Relaxed structures: GaF3

One point defect at a time was put into GaF3: F vacancy (site 2 of 4); F vacancy (site 4 of 4). The perfect cell has 24 atoms. Its lattice was held, and the atoms relaxed.

GaF3 (Cmcm), relaxed in HSE06:
{"group": "Cmcm", "cell": {"a": 7.247, "b": 12.464, "c": 7.388}, "sites": [["F", "4c", 0, 0.0324, 0.75], ["F", "8f", 0, 0.2856, 0.5417], ["F", "8g", 0.2169, 0.2769, 0.25], ["F", "16h", 0.1853, 0.1046, 0.0366], ["Ga", "4a", 0, 0, 0], ["Ga", "8d", 0.25, 0.25, 0]]}

GaF3 (Cmcm), relaxed in PBEsol:
{"group": "Cmcm", "cell": {"a": 7.226, "b": 12.37, "c": 7.317}, "sites": [["F", "4c", 0, 0.0411, 0.75], ["F", "8f", 0, 0.285, 0.5513], ["F", "8g", 0.2095, 0.2838, 0.25], ["F", "16h", 0.1872, 0.1037, 0.0466], ["Ga", "4a", 0, 0, 0], ["Ga", "8d", 0.25, 0.25, 0]]}

GaF3 (Cmcm), relaxed in r2SCAN:
{"group": "Cmcm", "cell": {"a": 7.204, "b": 12.325, "c": 7.283}, "sites": [["F", "4c", 0, 0.0412, 0.75], ["F", "8f", 0, 0.2841, 0.5512], ["F", "8g", 0.2098, 0.2837, 0.25], ["F", "16h", 0.1862, 0.104, 0.0468], ["Ga", "4a", 0, 0, 0], ["Ga", "8d", 0.25, 0.25, 0]]}

GaF3 (Cmcm), relaxed in r2SCAN+D4:
{"group": "Cmcm", "cell": {"a": 7.185, "b": 12.271, "c": 7.249}, "sites": [["F", "4c", 0, 0.0436, 0.75], ["F", "8f", 0, 0.2838, 0.5534], ["F", "8g", 0.2081, 0.2856, 0.25], ["F", "16h", 0.1866, 0.1038, 0.0496], ["Ga", "4a", 0, 0, 0], ["Ga", "8d", 0.25, 0.25, 0]]}

A neutral F vacancy (site 2 of 4) in GaF3 (Cmcm), 24-atom cell, spin-polarized, relaxed in HSE06:
23
Lattice="3.6236 -6.232 0 3.6236 6.232 0 0 0 7.3882" pbc="T T T"
Ga 1.818 -3.111 0
Ga 5.429 -3.111 0
Ga 3.624 6.231 0.004
F 1.337 1.307 0.29
F 5.911 1.307 0.29
F 3.624 2.68 0.303
F 2.09 -2.748 1.835
F 5.157 -2.748 1.835
F 3.624 5.785 1.846
F 1.338 1.28 3.396
F 5.909 1.28 3.396
F 3.624 2.721 3.399
Ga 1.851 -3.123 3.685
Ga 5.396 -3.123 3.685
Ga 3.624 6.205 3.696
F 1.382 -1.297 3.984
F 5.865 -1.297 3.984
F 3.624 -5.825 5.541
F 2 2.764 5.542
F 5.248 2.764 5.542
F 3.624 -2.657 7.054
F 1.341 -1.302 7.1
F 5.906 -1.302 7.1

A neutral F vacancy (site 2 of 4) in GaF3 (Cmcm), 24-atom cell, spin-polarized, relaxed in PBEsol:
23
Lattice="3.613 -6.185 0 3.613 6.185 0 0 0 7.3174" pbc="T T T"
Ga 1.814 -3.085 0.004
Ga 5.412 -3.085 0.004
Ga 0 0 0.011
F 1.347 1.288 0.361
F 5.879 1.288 0.361
F 3.613 2.677 0.382
F 2.157 -2.645 1.821
F 5.069 -2.645 1.821
F 3.613 5.636 1.834
F 1.344 1.26 3.299
F 5.882 1.26 3.299
F 3.613 2.698 3.283
Ga 1.831 -3.103 3.65
Ga 5.395 -3.103 3.65
Ga 3.613 6.155 3.667
F 1.396 -1.277 4.02
F 5.83 -1.277 4.02
F 3.613 -5.68 5.494
F 2.057 2.659 5.493
F 5.169 2.659 5.493
F 3.613 -2.65 6.893
F 1.354 -1.277 6.97
F 5.872 -1.277 6.97

A neutral F vacancy (site 2 of 4) in GaF3 (Cmcm), 24-atom cell, spin-polarized, relaxed in r2SCAN:
23
Lattice="3.6021 -6.1623 0 3.6021 6.1623 0 0 0 7.2834" pbc="T T T"
Ga 1.805 -3.079 0.002
Ga 5.399 -3.079 0.002
Ga 3.602 6.159 0.007
F 1.335 1.284 0.357
F 5.869 1.284 0.357
F 3.602 2.668 0.375
F 2.126 -2.641 1.81
F 5.078 -2.641 1.81
F 3.602 5.621 1.823
F 1.339 1.259 3.282
F 5.865 1.259 3.282
F 3.602 2.715 3.288
Ga 1.842 -3.086 3.638
Ga 5.362 -3.086 3.638
Ga 3.602 6.137 3.646
F 1.379 -1.274 4.001
F 5.825 -1.274 4.001
F 3.602 -5.658 5.465
F 2.057 2.65 5.467
F 5.147 2.65 5.467
F 3.602 -2.656 6.873
F 1.34 -1.282 6.934
F 5.864 -1.282 6.934

A neutral F vacancy (site 2 of 4) in GaF3 (Cmcm), 24-atom cell, spin-polarized, relaxed in r2SCAN+D4:
23
Lattice="3.5923 -6.1353 0 3.5923 6.1353 0 0 0 7.2491" pbc="T T T"
Ga 1.801 -3.066 0.002
Ga 5.384 -3.066 0.002
Ga 3.592 6.132 0.008
F 1.335 1.275 0.373
F 5.849 1.275 0.373
F 3.592 2.659 0.389
F 2.134 -2.61 1.801
F 5.051 -2.61 1.801
F 3.592 5.571 1.816
F 1.339 1.249 3.251
F 5.846 1.249 3.251
F 3.592 2.715 3.264
Ga 1.845 -3.072 3.622
Ga 5.34 -3.072 3.622
Ga 3.592 6.107 3.63
F 1.384 -1.264 4
F 5.801 -1.264 4
F 3.592 -5.611 5.44
F 2.063 2.618 5.442
F 5.122 2.618 5.442
F 3.592 -2.649 6.82
F 1.341 -1.273 6.886
F 5.844 -1.273 6.886

A neutral F vacancy (site 4 of 4) in GaF3 (Cmcm), 24-atom cell, spin-polarized, relaxed in HSE06:
23
Lattice="3.6236 -6.232 0 3.6236 6.232 0 0 0 7.3882" pbc="T T T"
Ga 0.149 0.162 0.029
Ga 5.409 3.108 0.007
F 5.847 1.337 0.321
F 3.552 2.65 0.294
F 5.161 -2.871 1.802
F 2.014 -2.756 1.856
F 3.63 5.772 1.881
F 1.356 1.278 3.388
F 5.893 1.29 3.39
F 3.606 2.643 3.389
Ga 1.802 3.077 3.69
Ga 5.425 3.092 3.698
Ga 3.613 6.206 3.694
F 3.624 -2.701 3.995
F 5.883 -1.351 3.967
F 1.331 -1.338 4.005
F 3.629 -5.775 5.49
F 5.187 2.741 5.543
F 2.023 2.732 5.573
F 3.649 -2.714 7.076
F 1.385 -1.334 7.094
F 5.968 -1.171 7.093
Ga 5.474 -2.908 7.345

A neutral F vacancy (site 4 of 4) in GaF3 (Cmcm), 24-atom cell, spin-polarized, relaxed in PBEsol:
23
Lattice="3.613 -6.185 0 3.613 6.185 0 0 0 7.3174" pbc="T T T"
Ga 0.092 0.116 0.02
Ga 5.396 3.101 0.012
F 5.839 1.316 0.381
F 3.563 2.623 0.374
F 5.083 -2.758 1.802
F 2.074 -2.654 1.843
F 3.627 5.656 1.851
F 1.364 1.259 3.275
F 5.861 1.272 3.31
F 3.603 2.642 3.28
Ga 1.8 3.058 3.657
Ga 5.412 3.077 3.669
Ga 3.607 6.168 3.662
F 3.614 -2.686 4.038
F 1.347 -1.303 4.031
F 5.862 -1.319 3.999
F 3.633 -5.625 5.452
F 2.084 2.615 5.504
F 5.103 2.664 5.498
F 3.62 -2.686 6.928
F 1.405 -1.273 6.983
F 5.932 -1.208 6.961
Ga 5.439 -2.968 7.28

A neutral F vacancy (site 4 of 4) in GaF3 (Cmcm), 24-atom cell, spin-polarized, relaxed in r2SCAN:
23
Lattice="3.6021 -6.1623 0 3.6021 6.1623 0 0 0 7.2834" pbc="T T T"
Ga 0.142 0.155 0.034
Ga 5.379 3.079 0.009
F 5.821 1.31 0.373
F 3.547 2.624 0.365
F 5.075 -2.751 1.791
F 2.061 -2.653 1.831
F 3.606 5.623 1.847
F 1.348 1.256 3.272
F 5.848 1.269 3.286
F 3.586 2.639 3.271
Ga 1.79 3.045 3.639
Ga 5.391 3.061 3.649
Ga 3.589 6.139 3.645
F 3.599 -2.69 4.012
F 1.329 -1.309 4.011
F 5.841 -1.321 3.978
F 3.603 -5.617 5.422
F 2.071 2.629 5.484
F 5.097 2.648 5.469
F 3.616 -2.684 6.906
F 1.385 -1.294 6.94
F 5.945 -1.187 6.941
Ga 5.432 -2.924 7.244

A neutral F vacancy (site 4 of 4) in GaF3 (Cmcm), 24-atom cell, spin-polarized, relaxed in r2SCAN+D4:
23
Lattice="3.5923 -6.1353 0 3.5923 6.1353 0 0 0 7.2491" pbc="T T T"
Ga 0.143 0.156 0.035
Ga 5.364 3.068 0.011
F 5.805 1.3 0.384
F 3.539 2.611 0.383
F 5.045 -2.717 1.785
F 2.07 -2.624 1.824
F 3.597 5.58 1.836
F 1.346 1.247 3.234
F 3.577 2.632 3.238
F 5.827 1.26 3.259
Ga 1.785 3.032 3.622
Ga 5.376 3.049 3.633
Ga 3.579 6.113 3.629
F 3.588 -2.682 4.012
F 1.33 -1.298 4.008
F 5.822 -1.311 3.976
F 3.596 -5.568 5.398
F 5.065 2.623 5.446
F 2.08 2.593 5.455
F 3.602 -2.671 6.856
F 1.39 -1.276 6.898
F 5.933 -1.191 6.894
Ga 5.412 -2.927 7.211
